Relaxed surfaces of KNa2Pb3In3Mg3Se12 (I222)

Miller indices refer to the conventional cell with roughly a = 7.8 Å, b = 7.8 Å, c = 19.6 Å. A slab's termination, or an adsorbate's site, needn't be the most stable one. Unless it was free, the lattice is the bulk crystal's, which may come from another functional.

A (101) slab (6 In, 2 K, 6 Mg, 4 Na, 6 Pb and 24 Se atoms), relaxed in r2SCAN with the first 22 atoms held:
48
Lattice="7.7034 0 0 -3.8517 10.9821 0 0 0 30.1206" pbc="T T F"
Mg 3.852 0.546 12.097
Pb 0 0.619 12.124
Se 2.437 5.827 12.595
Se 1.357 9.435 12.843
Na 0 3.822 13.314
In 3.852 3.763 13.292
Se -2.437 9.097 13.81
Se 2.471 1.666 14.026
Pb 0 6.984 14.489
Mg 3.852 6.984 14.489
Se 6.322 1.32 14.952
Se 5.266 4.87 15.168
Na 0 10.146 15.664
In 3.852 10.205 15.686
Se 1.357 4.532 16.135
Se 2.437 8.141 16.384
Mg 0 2.44 16.882
Pb 3.852 2.366 16.855
Se -1.357 7.765 17.337
Se 1.381 0.331 17.612
In 0 5.651 18.075
K 3.852 5.651 18.075
Se 6.131 4.325 7.787
Na 3.815 1.362 8.718
Se 1.535 7.387 8.811
In -0.524 2.283 8.877
Se 2.533 10.963 9.156
Mg 0.236 5.359 9.507
Pb 4.22 5.001 9.9
Se 1.543 3.147 10.1
Se -1.46 10.491 10.257
In 0.142 8.469 10.678
K 3.878 8.368 10.782
Se 5.268 2.683 11.391
Se -1.253 6.289 11.467
Se 5.288 0.059 18.534
Se 6.323 3.603 18.847
Mg 0.246 8.864 19.195
Pb 4.534 8.81 19.452
Se 2.425 2.981 19.76
Se 1.392 6.704 20.011
Na -0.115 1.353 20.329
In 3.887 0.943 20.567
Mg 4.254 3.988 21.169
Se -1.23 9.757 21.223
Se 5.055 6.36 21.31
Pb -0.317 4.933 21.497
Se 5.425 2.07 22.318
